Relaxed crystal structures

Zr2Ta2In2C3 (P-3m1), relaxed in r2SCAN:
{"group": "P-3m1", "cell": {"a": 3.237, "c": 15.402}, "sites": [["C", "1a", 0, 0, 0], ["Ta", "2d", "1/3", "2/3", 0.0837], ["C", "2d", "2/3", "1/3", 0.1647], ["Zr", "2c", 0, 0, 0.2481], ["In", "2d", "1/3", "2/3", 0.4128]]}

ZrTa2B4Bi2 (Immm), relaxed in r2SCAN:
{"group": "Immm", "cell": {"a": 3.339, "b": 3.108, "c": 27.206}, "sites": [["Zr", "2a", 0, 0, 0], ["Ta", "4j", 0.5, 0, 0.3992], ["B", "4i", 0, 0, 0.4618], ["B", "4j", 0.5, 0, 0.0685], ["Bi", "4j", 0.5, 0, 0.1814]]}

ZrTa2B4As2 (Immm), relaxed in r2SCAN:
{"group": "Immm", "cell": {"a": 3.4, "b": 3.214, "c": 21.998}, "sites": [["Zr", "2a", 0, 0, 0], ["Ta", "4j", 0.5, 0, 0.3802], ["B", "4i", 0, 0, 0.4568], ["B", "4j", 0.5, 0, 0.0828], ["As", "4j", 0.5, 0, 0.1828]]}

ZrTaSi2AsSe (P4/nmm), relaxed in r2SCAN:
{"group": "P4/nmm", "origin": 2, "cell": {"a": 3.535, "c": 17.092}, "sites": [["Zr", "2c", 0.25, 0.25, 0.1442], ["Se", "2c", 0.25, 0.25, 0.923], ["Si", "4f", 0.75, 0.25, 0.2704], ["Ta", "2c", 0.25, 0.25, 0.6115], ["As", "2c", 0.25, 0.25, 0.4499]]}

ZrTaSi2AsS (P4/nmm), relaxed in r2SCAN:
{"group": "P4/nmm", "origin": 2, "cell": {"a": 3.524, "c": 16.038}, "sites": [["Zr", "2c", 0.25, 0.25, 0.119], ["S", "2c", 0.25, 0.25, 0.9373], ["Si", "4f", 0.75, 0.25, 0.255], ["Ta", "2c", 0.25, 0.25, 0.6193], ["As", "2c", 0.25, 0.25, 0.4465]]}

ZrTa4S (P4/nmm), relaxed in r2SCAN:
{"group": "P4/nmm", "origin": 2, "cell": {"a": 3.436, "c": 18.634}, "sites": [["Zr", "2c", 0.25, 0.25, 0.1088], ["S", "2c", 0.25, 0.25, 0.9356], ["Ta", "2c", 0.25, 0.25, 0.791], ["Ta", "2c", 0.25, 0.25, 0.2895], ["Ta", "2c", 0.25, 0.25, 0.625], ["Ta", "2c", 0.25, 0.25, 0.4587]]}

ZrTa4H2S (P4/nmm), relaxed in r2SCAN:
{"group": "P4/nmm", "origin": 2, "cell": {"a": 3.316, "c": 21.659}, "sites": [["Zr", "2c", 0.25, 0.25, 0.1241], ["S", "2c", 0.25, 0.25, 0.9311], ["H", "4f", 0.75, 0.25, 0.1822], ["Ta", "2c", 0.25, 0.25, 0.7619], ["Ta", "2c", 0.25, 0.25, 0.3102], ["Ta", "2c", 0.25, 0.25, 0.6151], ["Ta", "2c", 0.25, 0.25, 0.4626]]}

ZrHS (P4/nmm), relaxed in r2SCAN:
{"group": "P4/nmm", "origin": 2, "cell": {"a": 3.314, "c": 7.87}, "sites": [["Zr", "2c", 0.25, 0.25, 0.3231], ["S", "2c", 0.25, 0.25, 0.8227], ["H", "2b", 0.75, 0.25, 0.5]]}

Zr2Ta4S (P4/nmm), relaxed in r2SCAN:
{"group": "P4/nmm", "origin": 2, "cell": {"a": 3.471, "c": 22.044}, "sites": [["Zr", "2c", 0.25, 0.25, 0.0864], ["S", "2c", 0.25, 0.25, 0.9474], ["Zr", "2c", 0.25, 0.25, 0.8212], ["Ta", "2c", 0.25, 0.25, 0.2579], ["Ta", "2c", 0.25, 0.25, 0.676], ["Ta", "2c", 0.25, 0.25, 0.3951], ["Ta", "2c", 0.25, 0.25, 0.5348]]}

ZrTaSi2PS (P4/nmm), relaxed in r2SCAN:
{"group": "P4/nmm", "origin": 2, "cell": {"a": 3.479, "c": 15.984}, "sites": [["Zr", "2c", 0.25, 0.25, 0.1225], ["S", "2c", 0.25, 0.25, 0.9359], ["Si", "4f", 0.75, 0.25, 0.2594], ["Ta", "2c", 0.25, 0.25, 0.6125], ["P", "2c", 0.25, 0.25, 0.4484]]}

ZrTaSi3S (Cmcm), relaxed in r2SCAN:
{"group": "Cmcm", "cell": {"a": 3.542, "b": 30.366, "c": 3.565}, "sites": [["Ta", "4c", 0, 0.0504, 0.25], ["Si", "4c", 0, 0.4735, 0.25], ["Si", "4c", 0, 0.6168, 0.25], ["Si", "4c", 0, 0.8832, 0.25], ["Zr", "4c", 0, 0.3123, 0.25], ["S", "4c", 0, 0.2173, 0.25]]}

ZrTa4As (P4/nmm), relaxed in PBEsol:
{"group": "P4/nmm", "origin": 2, "cell": {"a": 3.501, "c": 17.978}, "sites": [["Zr", "2c", 0.25, 0.25, 0.1073], ["As", "2c", 0.25, 0.25, 0.9422], ["Ta", "2c", 0.25, 0.25, 0.7893], ["Ta", "2c", 0.25, 0.25, 0.2882], ["Ta", "2c", 0.25, 0.25, 0.6259], ["Ta", "2c", 0.25, 0.25, 0.4581]]}

ZrTaSi2PS (P4/nmm), relaxed in r2SCAN:
{"group": "P4/nmm", "origin": 2, "cell": {"a": 3.497, "c": 15.844}, "sites": [["Si", "2a", 0.75, 0.25, 0], ["Si", "2b", 0.75, 0.25, 0.5], ["Zr", "2c", 0.25, 0.25, 0.1396], ["S", "2c", 0.25, 0.25, 0.8013], ["P", "2c", 0.25, 0.25, 0.3166], ["Ta", "2c", 0.25, 0.25, 0.6276]]}

ZrTaSi2PS (P21/m), relaxed in r2SCAN:
{"group": "P2_1/m", "cell": {"a": 6.424, "b": 3.465, "c": 8.743, "beta": 89.55}, "sites": [["Zr", "2e", 0.2267, 0.25, 0.3305], ["Ta", "2e", 0.7276, 0.25, 0.163], ["S", "2e", 0.0925, 0.25, 0.6545], ["P", "2e", 0.5925, 0.25, 0.8716], ["Si", "2e", 0.1208, 0.25, 0.0354], ["Si", "2e", 0.6066, 0.25, 0.4597]]}
